Relaxed structures from a DFT study of the reaction SiHMe3 → SiMe3* + H* (dissociative adsorption) on bare W(110)

They can include metastable forms and reference structures, such as a clean host or a free molecule. Learned potentials proposed many of the starting structures, and made any amorphous part.

A slab (C3H10SiW64), relaxed in r2SCAN+rVV10 with the first 32 atoms held:
78
Lattice="10.9511 0 0 -3.6504 10.3248 0 0 0 25" pbc="T T F"
W 0.913 1.291 6
W 3.65 1.291 6
W 6.388 1.291 6
W 9.126 1.291 6
W 0 3.872 6
W 2.738 3.872 6
W 5.475 3.872 6
W 8.213 3.872 6
W -0.913 6.453 6
W 1.825 6.453 6
W 4.563 6.453 6
W 7.301 6.453 6
W -1.825 9.034 6
W 0.913 9.034 6
W 3.65 9.034 6
W 6.388 9.034 6
W 0 0 8.235
W 2.738 0 8.235
W 5.476 0 8.235
W 8.213 0 8.235
W -0.913 2.581 8.235
W 1.825 2.581 8.235
W 4.563 2.581 8.235
W 7.301 2.581 8.235
W -1.825 5.162 8.235
W 0.913 5.162 8.235
W 3.65 5.162 8.235
W 6.388 5.162 8.235
W -2.738 7.744 8.235
W 0 7.744 8.235
W 2.738 7.744 8.235
W 5.475 7.744 8.235
W 0.911 1.291 10.468
W 3.656 1.28 10.481
W 6.382 1.295 10.491
W 9.117 1.296 10.482
W 0.001 3.872 10.477
W 2.741 3.87 10.477
W 5.487 3.87 10.481
W 8.212 3.872 10.477
W -0.914 6.454 10.481
W 1.826 6.452 10.477
W 4.562 6.455 10.467
W 7.299 6.458 10.477
W -1.83 9.035 10.477
W 0.912 9.035 10.477
W 3.643 9.041 10.482
W 6.388 9.035 10.471
W 0.003 0.014 12.636
W -0.889 2.594 12.618
W -1.828 5.172 12.634
W 0.888 5.18 12.641
W 6.387 5.172 12.628
W -0.009 7.743 12.634
W 2.734 7.717 12.618
W 5.463 7.736 12.636
W 8.203 7.751 12.641
W -0.921 10.323 12.628
W 4.588 10.307 12.611
W 1.82 2.581 12.656
W 4.569 2.577 12.666
W 3.648 5.167 12.656
W 7.309 2.594 12.752
W 1.815 10.313 12.753
H 3.269 3.495 13.73
H 8.268 2.727 14.632
H 1.996 9.36 14.631
Si 5.725 1.757 14.87
C 7.456 2.422 15.354
C 2.045 10.226 15.353
H 7.957 1.655 15.95
H 7.309 3.326 15.95
H 2.952 10.005 15.919
H 1.162 10.067 15.976
H 3.585 2.173 16.086
H 4.595 3.626 16.084
C 4.608 2.539 16.182
H 4.986 2.278 17.176

A slab (C3H10SiW64), relaxed in r2SCAN+rVV10 with the first 32 atoms held:
78
Lattice="10.9511 0 0 -3.6504 10.3248 0 0 0 25" pbc="T T F"
W 0.913 1.291 6
W 3.65 1.291 6
W 6.388 1.291 6
W 9.126 1.291 6
W 0 3.872 6
W 2.738 3.872 6
W 5.476 3.872 6
W 8.213 3.872 6
W -0.913 6.453 6
W 1.825 6.453 6
W 4.563 6.453 6
W 7.301 6.453 6
W -1.825 9.034 6
W 0.913 9.034 6
W 3.65 9.034 6
W 6.388 9.034 6
W 0 0 8.235
W 2.738 0 8.235
W 5.476 0 8.235
W 8.213 0 8.235
W -0.913 2.581 8.235
W 1.825 2.581 8.235
W 4.563 2.581 8.235
W 7.301 2.581 8.235
W -1.825 5.162 8.235
W 0.913 5.162 8.235
W 3.65 5.162 8.235
W 6.388 5.162 8.235
W -2.738 7.744 8.235
W 0 7.744 8.235
W 2.738 7.744 8.235
W 5.476 7.744 8.235
W 0.91 1.291 10.467
W 3.656 1.28 10.48
W 6.382 1.295 10.491
W 9.117 1.295 10.482
W 0.001 3.872 10.476
W 2.741 3.869 10.477
W 5.488 3.87 10.48
W 8.212 3.872 10.476
W -0.914 6.454 10.481
W 1.825 6.452 10.476
W 4.562 6.455 10.467
W 7.298 6.458 10.477
W -1.83 9.035 10.477
W 0.912 9.035 10.477
W 3.643 9.041 10.482
W 6.388 9.034 10.471
W 0.003 0.014 12.636
W -0.889 2.594 12.617
W -1.828 5.172 12.634
W 0.888 5.18 12.641
W 6.387 5.171 12.628
W -0.01 7.743 12.634
W 2.733 7.717 12.617
W 5.463 7.736 12.636
W 8.203 7.751 12.641
W -0.921 10.323 12.628
W 4.589 10.306 12.611
W 1.82 2.582 12.655
W 4.569 2.577 12.665
W 3.648 5.167 12.656
W 7.308 2.595 12.752
W 1.815 10.314 12.753
H 3.27 3.496 13.731
H 8.268 2.732 14.632
H 2.009 9.362 14.631
Si 5.723 1.761 14.868
C 7.459 2.417 15.353
C 2.031 10.231 15.352
H 7.961 1.642 15.937
H 2.926 10.016 15.94
H 7.312 3.313 15.96
H 1.135 10.069 15.954
H 3.587 2.186 16.092
H 4.608 3.632 16.092
C 4.613 2.545 16.185
H 4.993 2.276 17.176

A slab (C3H10SiW64), relaxed in r2SCAN+rVV10 with the first 32 atoms held:
78
Lattice="10.9511 0 0 -3.6504 10.3248 0 0 0 25" pbc="T T F"
W 0.913 1.291 6
W 3.65 1.291 6
W 6.388 1.291 6
W 9.126 1.291 6
W 0 3.872 6
W 2.738 3.872 6
W 5.475 3.872 6
W 8.213 3.872 6
W -0.913 6.453 6
W 1.825 6.453 6
W 4.563 6.453 6
W 7.301 6.453 6
W -1.825 9.034 6
W 0.913 9.034 6
W 3.65 9.034 6
W 6.388 9.034 6
W 0 0 8.235
W 2.738 0 8.235
W 5.476 0 8.235
W 8.213 0 8.235
W -0.913 2.581 8.235
W 1.825 2.581 8.235
W 4.563 2.581 8.235
W 7.301 2.581 8.235
W -1.825 5.162 8.235
W 0.913 5.162 8.235
W 3.65 5.162 8.235
W 6.388 5.162 8.235
W -2.738 7.744 8.235
W 0 7.744 8.235
W 2.738 7.744 8.235
W 5.475 7.744 8.235
W 0.911 1.291 10.467
W 3.657 1.28 10.481
W 6.382 1.295 10.49
W 9.117 1.295 10.482
W 0.001 3.872 10.476
W 2.741 3.869 10.477
W 5.488 3.87 10.481
W 8.213 3.872 10.476
W -0.914 6.454 10.481
W 1.826 6.452 10.476
W 4.562 6.455 10.467
W 7.299 6.458 10.477
W -1.83 9.035 10.477
W 0.912 9.035 10.476
W 3.643 9.041 10.482
W 6.388 9.034 10.471
W 0.003 0.014 12.636
W -0.888 2.594 12.618
W -1.828 5.172 12.634
W 0.888 5.18 12.641
W 6.387 5.172 12.628
W -0.01 7.743 12.633
W 2.734 7.717 12.617
W 5.463 7.736 12.636
W 8.203 7.751 12.641
W -0.922 10.323 12.628
W 4.589 10.307 12.61
W 1.821 2.581 12.655
W 4.57 2.576 12.667
W 3.648 5.167 12.656
W 7.309 2.596 12.751
W 1.814 10.313 12.751
H 3.269 3.496 13.731
H 8.262 2.768 14.628
H 1.97 9.357 14.629
Si 5.735 1.753 14.868
C 7.473 2.406 15.35
C 2.052 10.222 15.351
H 7.997 1.623 15.9
H 2.969 9.989 15.896
H 7.321 3.28 15.987
H 1.181 10.073 15.992
H 3.596 2.175 16.088
H 4.613 3.624 16.085
C 4.621 2.537 16.181
H 5.002 2.273 17.173

A slab (C3H10SiW64), relaxed in r2SCAN+rVV10 with the first 32 atoms held:
78
Lattice="10.9511 0 0 -3.6504 10.3248 0 0 0 25" pbc="T T F"
W 0.913 1.291 6
W 3.65 1.291 6
W 6.388 1.291 6
W 9.126 1.291 6
W 0 3.872 6
W 2.738 3.872 6
W 5.475 3.872 6
W 8.213 3.872 6
W -0.913 6.453 6
W 1.825 6.453 6
W 4.563 6.453 6
W 7.301 6.453 6
W -1.825 9.034 6
W 0.913 9.034 6
W 3.65 9.034 6
W 6.388 9.034 6
W 0 0 8.235
W 2.738 0 8.235
W 5.476 0 8.235
W 8.213 0 8.235
W -0.913 2.581 8.235
W 1.825 2.581 8.235
W 4.563 2.581 8.235
W 7.301 2.581 8.235
W -1.825 5.162 8.235
W 0.913 5.162 8.235
W 3.65 5.162 8.235
W 6.388 5.162 8.235
W -2.738 7.744 8.235
W 0 7.744 8.235
W 2.738 7.744 8.235
W 5.475 7.744 8.235
W 0.915 1.289 10.47
W 3.658 1.281 10.483
W 6.383 1.296 10.493
W 9.119 1.293 10.481
W 0.003 3.871 10.476
W 2.74 3.87 10.472
W 5.486 3.871 10.484
W 8.215 3.871 10.482
W -0.914 6.453 10.484
W 1.824 6.452 10.474
W 4.563 6.452 10.468
W 7.303 6.454 10.477
W -1.829 9.034 10.479
W 0.912 9.035 10.477
W 3.643 9.04 10.479
W 6.39 9.033 10.47
W 0.006 0.002 12.642
W 2.729 0.006 12.63
W -0.886 2.581 12.62
W 1.829 2.584 12.636
W -1.824 5.161 12.637
W 0.918 5.161 12.642
W 3.64 5.166 12.641
W 6.401 5.178 12.645
W -0.007 7.739 12.633
W 2.742 7.717 12.612
W 5.465 7.745 12.634
W 8.207 7.738 12.64
W 4.592 10.304 12.612
W 4.562 2.57 12.684
W 7.34 2.575 12.744
W 1.818 10.313 12.75
H 4.915 4.29 13.722
H 1.993 9.33 14.622
H 8.235 2.762 14.666
Si 5.732 1.713 14.869
C 7.434 2.421 15.38
C 2.066 10.187 15.353
H 2.987 9.96 15.893
H 7.956 1.665 15.971
H 3.544 2.095 16.024
H 7.25 3.311 15.986
H 1.197 10.027 15.994
C 4.557 2.484 16.141
H 4.52 3.57 16.055
H 4.921 2.224 17.141

A slab (C3H10SiW64), relaxed in r2SCAN+rVV10 with the first 32 atoms held:
78
Lattice="10.9511 0 0 -3.6504 10.3248 0 0 0 25" pbc="T T F"
W 0.913 1.291 6
W 3.65 1.291 6
W 6.388 1.291 6
W 9.126 1.291 6
W 0 3.872 6
W 2.738 3.872 6
W 5.475 3.872 6
W 8.213 3.872 6
W -0.913 6.453 6
W 1.825 6.453 6
W 4.563 6.453 6
W 7.301 6.453 6
W -1.825 9.034 6
W 0.913 9.034 6
W 3.65 9.034 6
W 6.388 9.034 6
W 0 0 8.235
W 2.738 0 8.235
W 5.476 0 8.235
W 8.213 0 8.235
W -0.913 2.581 8.235
W 1.825 2.581 8.235
W 4.563 2.581 8.235
W 7.301 2.581 8.235
W -1.825 5.162 8.235
W 0.913 5.162 8.235
W 3.65 5.162 8.235
W 6.388 5.162 8.235
W -2.738 7.744 8.235
W 0 7.744 8.235
W 2.738 7.744 8.235
W 5.475 7.744 8.235
W 0.912 1.291 10.474
W 3.642 1.285 10.468
W 6.386 1.293 10.482
W 9.117 1.299 10.476
W 0.001 3.871 10.473
W 2.736 3.872 10.478
W 5.49 3.864 10.492
W 8.201 3.877 10.49
W 4.569 6.446 10.48
W -0.909 6.451 10.479
W 1.825 6.453 10.476
W 7.301 6.455 10.475
W -1.824 9.026 10.479
W 0.916 9.033 10.481
W 3.652 9.034 10.471
W 6.39 9.037 10.469
W 10.946 0.01 12.633
W -0.889 2.589 12.616
W 1.819 2.594 12.649
W -1.797 5.175 12.625
W 0.917 5.165 12.647
W 3.621 5.171 12.627
W 2.742 7.736 12.648
W -2.724 7.756 12.621
W 5.471 7.759 12.619
W 1.851 10.294 12.633
W 4.57 10.299 12.621
W 2.754 0.001 12.655
W 4.561 2.564 12.669
W 7.3 2.56 12.75
W 6.402 5.185 12.725
W 0.012 7.753 12.653
H 3.065 1.672 13.751
H 8.216 2.036 14.598
H 6.473 6.105 14.658
Si 5.919 3.452 14.823
C 7.494 2.49 15.345
C 6.191 5.268 15.356
H 5.274 5.622 15.829
H 7.182 1.622 15.929
H 8.141 3.145 15.931
H 3.663 3.367 15.925
H 4.44 1.775 15.97
C 4.613 2.848 16.056
H 7.015 5.276 16.075
H 4.998 3.063 17.059

A slab (C3H10SiW64), relaxed in r2SCAN+rVV10 with the first 32 atoms held:
78
Lattice="10.9511 0 0 -3.6504 10.3248 0 0 0 25" pbc="T T F"
W 0.913 1.291 6
W 3.65 1.291 6
W 6.388 1.291 6
W 9.126 1.291 6
W 0 3.872 6
W 2.738 3.872 6
W 5.476 3.872 6
W 8.213 3.872 6
W -0.913 6.453 6
W 1.825 6.453 6
W 4.563 6.453 6
W 7.301 6.453 6
W -1.825 9.034 6
W 0.913 9.034 6
W 3.65 9.034 6
W 6.388 9.034 6
W 0 0 8.235
W 2.738 0 8.235
W 5.476 0 8.235
W 8.213 0 8.235
W -0.913 2.581 8.235
W 1.825 2.581 8.235
W 4.563 2.581 8.235
W 7.301 2.581 8.235
W -1.825 5.162 8.235
W 0.913 5.162 8.235
W 3.65 5.162 8.235
W 6.388 5.162 8.235
W -2.738 7.744 8.235
W 0 7.744 8.235
W 2.738 7.744 8.235
W 5.476 7.744 8.235
W 0.911 1.29 10.467
W 3.656 1.28 10.481
W 6.382 1.295 10.49
W 9.117 1.295 10.482
W 0.001 3.871 10.477
W 2.741 3.869 10.477
W 5.487 3.87 10.48
W 8.213 3.872 10.477
W -0.914 6.454 10.481
W 1.825 6.452 10.477
W 4.562 6.455 10.467
W 7.299 6.457 10.477
W -1.83 9.034 10.477
W 0.912 9.035 10.477
W 3.643 9.041 10.482
W 6.388 9.034 10.471
W 0.003 0.014 12.636
W -0.888 2.593 12.618
W -1.828 5.172 12.633
W 0.888 5.18 12.641
W 6.387 5.171 12.628
W -0.01 7.744 12.634
W 2.734 7.717 12.618
W 5.463 7.735 12.636
W 8.203 7.751 12.641
W -0.921 10.323 12.628
W 4.588 10.307 12.611
W 1.82 2.581 12.656
W 4.569 2.577 12.666
W 3.647 5.167 12.656
W 7.308 2.595 12.751
W 1.815 10.313 12.751
H 3.269 3.496 13.73
H 8.261 2.76 14.633
H 1.979 9.36 14.632
Si 5.729 1.757 14.869
C 7.465 2.413 15.353
C 2.04 10.227 15.353
H 7.982 1.633 15.916
H 2.948 9.999 15.915
H 7.313 3.294 15.979
H 1.159 10.075 15.979
H 3.59 2.186 16.085
H 4.61 3.632 16.083
C 4.615 2.545 16.18
H 4.993 2.279 17.173
